Relaxed crystal structures

NaReSiO6 (P-1), relaxed in r2SCAN:
{"group": "P-1", "cell": {"a": 7.235, "b": 7.318, "c": 21.158, "alpha": 94.85, "beta": 94.79, "gamma": 91.38}, "sites": [["Re", "2i", 0.1432, 0.1428, 0.0722], ["Re", "2i", 0.643, 0.6433, 0.0722], ["Na", "2i", 0.6432, 0.1433, 0.073], ["Na", "2i", 0.1433, 0.6432, 0.073], ["O", "2i", 0.3239, 0.0891, 0.026], ["O", "2i", 0.9395, 0.1735, 0.0259], ["O", "2i", 0.8234, 0.5895, 0.0259], ["O", "2i", 0.4392, 0.6739, 0.026], ["O", "2i", 0.2006, 0.3472, 0.1178], ["O", "2i", 0.109, 0.9612, 0.1178], ["O", "2i", 0.7, 0.8479, 0.1178], ["O", "2i", 0.6084, 0.4617, 0.1178], ["Re", "2i", 0.429, 0.929, 0.2159], ["Re", "2i", 0.9286, 0.4287, 0.2141], ["Na", "2i", 0.4271, 0.4271, 0.2081], ["Na", "2i", 0.9269, 0.927, 0.2075], ["O", "2i", 0.4586, 0.1135, 0.1705], ["O", "2i", 0.3768, 0.7219, 0.1704], ["O", "2i", 0.9595, 0.6135, 0.1689], ["O", "2i", 0.875, 0.221, 0.1689], ["O", "2i", 0.6327, 0.9095, 0.2627], ["O", "2i", 0.2487, 0.9719, 0.2627], ["O", "2i", 0.1314, 0.4074, 0.261], ["O", "2i", 0.7493, 0.4736, 0.261], ["Si", "2i", 0.2715, 0.985, 0.4232], ["Si", "2i", 0.69, 0.9765, 0.4232], ["Si", "2i", 0.9851, 0.2736, 0.4234], ["Si", "2i", 0.9765, 0.688, 0.4234], ["O", "2i", 0.1652, 0.1652, 0.4011], ["O", "2i", 0.7997, 0.1498, 0.3986], ["O", "2i", 0.1495, 0.7994, 0.3986], ["O", "2i", 0.7853, 0.7853, 0.4011], ["O", "2i", 0.4741, 0.9741, 0.3965], ["O", "2i", 0.9741, 0.4741, 0.3965], ["O", "2i", 0.2957, -0.0001, 0.5], ["O", "2i", -0.0002, 0.2996, 0.5]]}

NaReSiO6 (P-1), relaxed in r2SCAN:
{"group": "P-1", "cell": {"a": 9.084, "b": 5.406, "c": 21.911, "alpha": 97.79, "beta": 92.15, "gamma": 89.12}, "sites": [["Re", "2i", 0.4484, 0.6996, 0.0979], ["Re", "2i", 0.9399, 0.6878, 0.0872], ["Re", "2i", 0.5829, 0.3283, 0.2519], ["Re", "2i", 0.0845, 0.332, 0.243], ["Na", "2i", 0.2011, 0.2019, 0.0702], ["Na", "2i", 0.6622, 0.1496, 0.0659], ["Na", "2i", 0.8448, 0.846, 0.2585], ["Na", "2i", 0.3363, 0.8398, 0.2744], ["O", "2i", 0.6339, 0.7566, 0.1102], ["O", "2i", 0.3831, 0.896, 0.0464], ["O", "2i", 0.3627, 0.755, 0.1673], ["O", "2i", 0.4299, 0.3926, 0.0643], ["O", "2i", 0.1238, 0.6451, 0.0703], ["O", "2i", 0.9293, 0.858, 0.1594], ["O", "2i", 0.8668, 0.3941, 0.0839], ["O", "2i", 0.8594, -0.1456, 0.032], ["O", "2i", 0.4101, 0.2275, 0.267], ["O", "2i", 0.7091, 0.1789, 0.2954], ["O", "2i", 0.6094, 0.2548, 0.1741], ["O", "2i", 0.5892, 0.6504, 0.2728], ["O", "2i", 0.9052, 0.4363, 0.2342], ["O", "2i", 0.1642, 0.2908, 0.1721], ["O", "2i", 0.1752, 0.5569, 0.2931], ["O", "2i", 0.0839, 1.0558, 0.2752], ["Si", "2i", 0.0737, 0.2053, 0.4249], ["Si", "2i", 0.4121, 0.2116, 0.4259], ["Si", "2i", 0.5744, 0.7101, 0.4255], ["Si", "2i", 0.9124, 0.7097, 0.4266], ["O", "2i", 0.2415, 0.1961, 0.4022], ["O", "2i", 0.7416, 0.7006, 0.4027], ["O", "2i", -0.0089, -0.0572, 0.4015], ["O", "2i", -0.0115, 0.4434, 0.4018], ["O", "2i", 0.488, -0.0555, 0.4004], ["O", "2i", 0.4919, 0.4471, 0.4024], ["O", "2i", 0.0781, 0.2463, 0.4993], ["O", "2i", 0.4231, 0.2477, 0.5001]]}

NaReSiO6 (P-1), relaxed in r2SCAN:
{"group": "P-1", "cell": {"a": 7.305, "b": 7.139, "c": 20.918, "alpha": 83.35, "beta": 90.13, "gamma": 91.13}, "sites": [["Re", "2i", 0.874, 0.876, 0.0759], ["Re", "2i", 0.6264, 0.3684, 0.0747], ["Re", "2i", 0.3883, 0.1431, 0.2288], ["Re", "2i", 0.1084, 0.6173, 0.2326], ["Na", "2i", 0.3717, 0.879, 0.0784], ["Na", "2i", 0.1247, 0.3795, 0.0786], ["Na", "2i", 0.8944, 0.1079, 0.2213], ["Na", "2i", 0.6036, 0.6639, 0.2255], ["O", "2i", 0.9273, 0.0862, 0.1063], ["O", "2i", 0.8264, 0.9093, -0.0056], ["O", "2i", 0.0598, 0.7297, 0.0892], ["O", "2i", 0.681, 0.7772, 0.1156], ["O", "2i", 0.578, 0.1611, 0.0416], ["O", "2i", 0.6824, 0.3259, 0.1553], ["O", "2i", 0.4384, 0.5136, 0.0666], ["O", "2i", 0.8148, 0.479, 0.0355], ["O", "2i", 0.4376, 0.3631, 0.252], ["O", "2i", 0.3332, 0.1562, 0.1473], ["O", "2i", 0.5739, 0.9974, 0.247], ["O", "2i", 0.1987, 1.0521, 0.2711], ["O", "2i", 0.0569, 0.4123, 0.1978], ["O", "2i", 0.1392, 0.5587, 0.3129], ["O", "2i", 0.9199, 0.7646, 0.2236], ["O", "2i", 0.3024, 0.7325, 0.1978], ["Si", "2i", 0.7943, 0.0297, 0.4236], ["Si", "2i", 0.2066, 0.0217, 0.4215], ["Si", "2i", 0.5047, 0.3175, 0.4218], ["Si", "2i", 0.4969, 0.7344, 0.4231], ["O", "2i", 0.6899, 0.2231, 0.3985], ["O", "2i", 0.3241, 0.2114, 0.398], ["O", "2i", 0.679, 0.8554, 0.3994], ["O", "2i", 0.3128, 0.8433, 0.3992], ["O", "2i", -0.0009, 0.0356, 0.3945], ["O", "2i", 0.5053, 0.5367, 0.3933], ["O", "2i", 0.8019, 0.004, 0.5008], ["O", "2i", 0.5037, 0.2991, 0.4994]]}

NaReSiO6 (P21), relaxed in r2SCAN:
{"group": "P2_1", "cell": {"a": 6.637, "b": 4.977, "c": 9.466, "beta": 91.19}, "sites": [["Si", "2a", 0.1028, 0.06, 0.0638], ["O", "2a", -0.0659, 0.2443, -0.0189], ["O", "2a", 0.3288, 0.1421, 0.0503], ["O", "2a", 0.0322, 0.0748, 0.234], ["Re", "2a", 0.173, -0.0442, 0.3918], ["O", "2a", 0.3547, 0.1644, 0.4556], ["O", "2a", -0.0405, 0.314, 0.4719], ["O", "2a", 0.2996, 0.6952, 0.3175], ["Na", "2a", 0.4137, 0.5817, 0.0929]]}

NaReSiO6 (R-3), relaxed in r2SCAN:
{"group": "R-3", "cell": {"a": 5.367, "c": 68.958}, "sites": [["Re", "6c", 0, 0, 0.7017], ["Re", "6c", 0, 0, 0.4212], ["Na", "6c", 0, 0, 0.3561], ["Na", "6c", 0, 0, 0.0664], ["O", "6c", 0, 0, 0.6764], ["O", "6c", 0, 0, 0.4457], ["O", "18f", 0.9721, 0.3235, 0.0414], ["O", "18f", 0.0155, 0.6337, 0.0789], ["Si", "6c", 0, 0, 0.1433], ["Si", "6c", 0, 0, 0.8099], ["O", "6c", 0, 0, 0.1667], ["O", "18f", 0.3332, 0.1668, 0.1359]]}

NaReSiO6 (P-1), relaxed in r2SCAN:
{"group": "P-1", "cell": {"a": 9.121, "b": 5.36, "c": 22.855, "alpha": 98.19, "beta": 91.76, "gamma": 90.11}, "sites": [["Re", "2i", 0.4599, 0.701, 0.0811], ["Re", "2i", 1, 0.7278, 0.1099], ["Re", "2i", 0.5438, 0.3169, 0.2597], ["Re", "2i", 0.0101, 0.2956, 0.241], ["Na", "2i", 0.2294, 0.1872, 0.0198], ["Na", "2i", 0.7344, 0.2171, 0.1112], ["Na", "2i", 0.772, 0.822, 0.248], ["Na", "2i", 0.2807, 0.8055, 0.2413], ["O", "2i", 0.6225, 0.8454, 0.0662], ["O", "2i", 0.3117, 0.8208, 0.0453], ["O", "2i", 0.4357, 0.7451, 0.1558], ["O", "2i", 0.4708, 0.3794, 0.0575], ["O", "2i", 0.1331, 0.876, 0.1574], ["O", "2i", 0.8557, 0.6143, 0.1472], ["O", "2i", 0.9322, 0.9326, 0.0632], ["O", "2i", 1.074, 0.4727, 0.0667], ["O", "2i", 0.3813, 0.1885, 0.278], ["O", "2i", 0.6881, 0.1922, 0.2962], ["O", "2i", 0.5682, 0.2402, 0.1847], ["O", "2i", 0.5421, 0.6439, 0.276], ["O", "2i", 0.881, 0.1366, 0.1909], ["O", "2i", 0.1538, 0.4174, 0.2061], ["O", "2i", 0.0739, 0.0851, 0.2857], ["O", "2i", -0.0725, 0.5459, 0.2828], ["Si", "2i", 0.0766, 0.2054, 0.4287], ["Si", "2i", 0.4123, 0.2083, 0.4288], ["Si", "2i", 0.5766, 0.708, 0.4287], ["Si", "2i", 0.9122, 0.7053, 0.4287], ["O", "2i", 0.243, 0.1933, 0.4061], ["O", "2i", 0.7423, 0.6944, 0.4055], ["O", "2i", -0.0065, -0.0593, 0.4059], ["O", "2i", -0.0079, 0.441, 0.4061], ["O", "2i", 0.4923, -0.0559, 0.406], ["O", "2i", 0.4923, 0.4438, 0.4047], ["O", "2i", 0.0825, 0.25, 0.5001], ["O", "2i", 0.4207, 0.2539, 0.5001]]}

NaReSiO6 (P-1), relaxed in r2SCAN+rVV10:
{"group": "P-1", "cell": {"a": 7.291, "b": 7.108, "c": 20.209, "alpha": 83.37, "beta": 90.22, "gamma": 91.05}, "sites": [["Re", "2i", 0.8737, 0.8744, 0.0778], ["Re", "2i", 0.6265, 0.3682, 0.0756], ["Re", "2i", 0.3876, 0.1432, 0.2306], ["Re", "2i", 0.1069, 0.6147, 0.2368], ["Na", "2i", 0.3719, 0.8766, 0.0798], ["Na", "2i", 0.124, 0.377, 0.0793], ["Na", "2i", 0.8918, 0.1078, 0.2267], ["Na", "2i", 0.603, 0.6612, 0.2318], ["O", "2i", 0.9256, 0.0859, 0.109], ["O", "2i", 0.8273, 0.9076, -0.0067], ["O", "2i", 0.061, 0.7285, 0.0916], ["O", "2i", 0.6797, 0.7752, 0.1183], ["O", "2i", 0.5806, 0.1611, 0.0404], ["O", "2i", 0.6806, 0.3235, 0.1593], ["O", "2i", 0.4378, 0.5142, 0.0674], ["O", "2i", 0.8163, 0.4806, 0.0365], ["O", "2i", 0.4332, 0.3641, 0.2552], ["O", "2i", 0.3355, 0.1551, 0.146], ["O", "2i", 0.5725, 0.9966, 0.2514], ["O", "2i", 0.1956, 0.0517, 0.2728], ["O", "2i", 0.0561, 0.4108, 0.1994], ["O", "2i", 0.1333, 0.5513, 0.3199], ["O", "2i", 0.9185, 0.7635, 0.2278], ["O", "2i", 0.3025, 0.7318, 0.2026], ["Si", "2i", 0.7943, 0.0296, 0.4213], ["Si", "2i", 0.2059, 0.0211, 0.4184], ["Si", "2i", 0.5048, 0.3178, 0.4188], ["Si", "2i", 0.497, 0.7337, 0.4208], ["O", "2i", 0.6889, 0.2222, 0.394], ["O", "2i", 0.3225, 0.2124, 0.3953], ["O", "2i", 0.6811, 0.8523, 0.3972], ["O", "2i", 0.3139, 0.8435, 0.3952], ["O", "2i", -0.0018, 0.0355, 0.3906], ["O", "2i", 0.5068, 0.5373, 0.3886], ["O", "2i", 0.8027, 0.0078, 0.5011], ["O", "2i", 0.5067, 0.301, 0.4991]]}

NaReSiO6 (C2/c), relaxed in r2SCAN:
{"group": "C2/c", "cell": {"a": 43.136, "b": 5.372, "c": 9.116, "beta": 91.12}, "sites": [["Na", "8f", 0.1151, 0.0136, 0.1377], ["Na", "8f", 0.2165, 0.495, 0.2973], ["Re", "8f", 0.1257, 0.4893, 0.39], ["Re", "8f", 0.2046, 0.0009, 0.0483], ["Si", "8f", 0.0371, 0.2509, 0.5854], ["Si", "8f", 0.0376, 0.2472, 0.9227], ["O", "8f", 0.0002, 0.2449, 0.9228], ["O", "8f", 0.0489, 0.2471, 0.7548], ["O", "8f", 0.0492, 0.498, 0.0061], ["O", "8f", 0.0502, 0.0011, 0.5069], ["O", "8f", 0.0995, 0.3185, 0.286], ["O", "8f", 0.1154, 0.1973, 0.8889], ["O", "8f", 0.1238, 0.3815, 0.5682], ["O", "8f", 0.1629, 0.4467, 0.3302], ["O", "8f", 0.168, 0.0555, 0.1128], ["O", "8f", 0.2051, 0.1034, 0.8695], ["O", "8f", 0.2138, 0.314, 0.5514], ["O", "8f", 0.2323, 0.1675, 0.148]]}

NaReSiO6 (P21/c), relaxed in r2SCAN:
{"group": "P2_1/c", "cell": {"a": 21.944, "b": 5.372, "c": 9.115, "beta": 101.12}, "sites": [["Na", "4e", 0.067, 0.245, 0.3315], ["Na", "4e", 0.2702, 0.7369, 0.7757], ["Re", "4e", 0.091, 0.7491, 0.5948], ["Re", "4e", 0.2491, 0.2398, 0.5169], ["Si", "4e", 0.4247, 0.5104, 0.6341], ["Si", "4e", 0.4257, 0.0103, 0.7976], ["O", "4e", 0.0355, 0.5825, 0.6661], ["O", "4e", 0.0725, 0.0641, 0.5885], ["O", "4e", 0.09, 0.6467, 0.4154], ["O", "4e", 0.1642, 0.6944, 0.6967], ["O", "4e", 0.1746, 0.1976, 0.4192], ["O", "4e", 0.2528, 0.1314, 0.6969], ["O", "4e", 0.2697, 0.5531, 0.5265], ["O", "4e", 0.3014, 0.0688, 0.4393], ["O", "4e", 0.4001, 0.7374, 0.2026], ["O", "4e", 0.4009, 0.2363, 0.2089], ["O", "4e", 0.402, 0.5034, 0.4547], ["O", "4e", 0.4996, 0.5118, 0.672]]}

NaReSiO6 (P2/c), relaxed in r2SCAN+rVV10:
{"group": "P2/c", "cell": {"a": 5.44, "b": 17.334, "c": 5.048, "beta": 90.28}, "sites": [["Na", "2e", 0, 0.0827, 0.25], ["Na", "2f", 0.5, 0.2491, 0.25], ["Re", "2e", 0, 0.7519, 0.25], ["Re", "2f", 0.5, 0.9162, 0.25], ["Si", "4g", 0.2506, 0.4479, 0.1841], ["O", "2e", 0, 0.4008, 0.25], ["O", "2f", 0.5, 0.3985, 0.25], ["O", "4g", 0.1383, 0.1938, 0.5021], ["O", "4g", 0.2259, 0.3051, 0.8878], ["O", "4g", 0.2535, 0.4775, 0.8815], ["O", "4g", 0.2729, 0.0284, 0.6005], ["O", "4g", 0.3611, 0.1406, 0.9883]]}

NaReSiO6 (P2/c), relaxed in r2SCAN:
{"group": "P2/c", "cell": {"a": 5.458, "b": 34.948, "c": 5.116, "beta": 90.19}, "sites": [["Na", "2e", 0, 0.0414, 0.25], ["Re", "2f", 0.5, 0.0423, 0.75], ["O", "4g", 0.2725, 0.0147, 0.6066], ["O", "4g", 0.3659, 0.0704, 0.9885], ["Na", "2f", 0.5, 0.1262, 0.25], ["Re", "2e", 0, 0.1255, 0.75], ["O", "4g", 0.1343, 0.0974, 0.5118], ["O", "4g", 0.2274, 0.1531, 0.894], ["Na", "2f", 0.5, 0.2098, 0.75], ["Re", "2e", 0, 0.21, 0.25], ["O", "4g", 0.7738, 0.1824, 0.1049], ["O", "4g", 0.8626, 0.2381, 0.487], ["Na", "2e", 0, 0.292, 0.75], ["Re", "2f", 0.5, 0.2926, 0.25], ["O", "4g", 0.6396, 0.2655, 0.0067], ["O", "4g", 0.7224, 0.3208, 0.3908], ["Si", "4g", 0.7501, 0.3958, 0.6916], ["O", "2f", 0.5, 0.3722, 0.75], ["O", "2e", 0, 0.3714, 0.75], ["O", "4g", 0.7509, 0.4105, 0.3926], ["Si", "4g", 0.2497, 0.4468, 0.3071], ["O", "2f", 0.5, 0.4708, 0.25], ["O", "2e", 0, 0.471, 0.25], ["O", "4g", 0.248, 0.4322, 0.6073]]}

NaReSiO6 (P2/c), relaxed in r2SCAN+rVV10:
{"group": "P2/c", "cell": {"a": 5.427, "b": 34.033, "c": 5.082, "beta": 90.1}, "sites": [["Na", "2e", 0, 0.0417, 0.25], ["Re", "2f", 0.5, 0.0426, 0.75], ["O", "4g", 0.2715, 0.0143, 0.6046], ["O", "4g", 0.364, 0.0715, 0.9896], ["Na", "2f", 0.5, 0.1279, 0.25], ["Re", "2e", 0, 0.127, 0.75], ["O", "4g", 0.1362, 0.0981, 0.5108], ["O", "4g", 0.2284, 0.1553, 0.8961], ["Na", "2f", 0.5, 0.2116, 0.75], ["Re", "2e", 0, 0.2121, 0.25], ["O", "4g", 0.7726, 0.1838, 0.1028], ["O", "4g", 0.861, 0.241, 0.4876], ["Na", "2e", 0, 0.2959, 0.75], ["Re", "2f", 0.5, 0.2956, 0.25], ["O", "4g", 0.6388, 0.268, 0.0031], ["O", "4g", 0.7261, 0.3247, 0.3866], ["Si", "4g", 0.7502, 0.3976, 0.6871], ["O", "2f", 0.5, 0.3733, 0.75], ["O", "2e", 0, 0.3724, 0.75], ["O", "4g", 0.7511, 0.4124, 0.3859], ["Si", "4g", 0.2495, 0.4502, 0.3114], ["O", "2f", 0.5, 0.4748, 0.25], ["O", "2e", 0, 0.4751, 0.25], ["O", "4g", 0.2477, 0.4354, 0.614]]}
